Relaxed crystal structures

LiMnS2 (Pnnm), relaxed in r2SCAN:
{"group": "Pnnm", "cell": {"a": 6.027, "b": 6.381, "c": 3.382}, "sites": [["Li", "2a", 0, 0, 0], ["Mn", "2d", 0, 0.5, 0.5], ["S", "4g", 0.2118, 0.3424, 0]]}

Li2FeS2 (P21/m), relaxed in r2SCAN:
{"group": "P2_1/m", "cell": {"a": 6.76, "b": 3.812, "c": 6.374, "beta": 92.52}, "sites": [["Fe", "2e", 0.081, 0.75, 0.621], ["Li", "2e", 0.5763, 0.25, 0.6373], ["Li", "2e", 0.724, 0.75, 0.0219], ["S", "2e", 0.0811, 0.75, 0.2463], ["S", "2e", 0.597, 0.25, 0.2484]]}

LiFeS2 (I-42d), relaxed in r2SCAN:
{"group": "I-42d", "cell": {"a": 5.538, "c": 10.289}, "sites": [["Li", "4a", 0, 0, 0], ["Fe", "4b", 0, 0, 0.5], ["S", "8d", 0.2824, 0.25, 0.125]]}

LiFeS2 (I222), relaxed in r2SCAN:
{"group": "I222", "cell": {"a": 10.481, "b": 5.98, "c": 5.477}, "sites": [["Fe", "2a", 0, 0, 0], ["Fe", "2c", 0, 0, 0.5], ["Li", "4e", 0.2845, 0, 0], ["S", "8k", 0.1208, 0.2048, 0.2475]]}

LiMn2AsS (P4/nmm), relaxed in r2SCAN:
{"group": "P4/nmm", "origin": 2, "cell": {"a": 4.055, "c": 11.565}, "sites": [["Mn", "4f", 0.75, 0.25, 0.2802], ["Li", "2c", 0.25, 0.25, 0.92], ["As", "2c", 0.25, 0.25, 0.1467], ["S", "2c", 0.25, 0.25, 0.6112]]}

MnS (P4/nmm), relaxed in r2SCAN:
{"group": "P4/nmm", "origin": 2, "cell": {"a": 4.135, "c": 4.908}, "sites": [["Mn", "2a", 0.75, 0.25, 0], ["S", "2c", 0.25, 0.25, 0.2494]]}

LiMn2AsS (P4mm), relaxed in r2SCAN:
{"group": "P4mm", "cell": {"a": 4.024, "c": 6.174}, "sites": [["Mn", "2c", 0.5, 0, 0], ["As", "1a", 0, 0, 0.2489], ["Li", "1b", 0.5, 0.5, 0.3936], ["S", "1b", 0.5, 0.5, 0.7879]]}
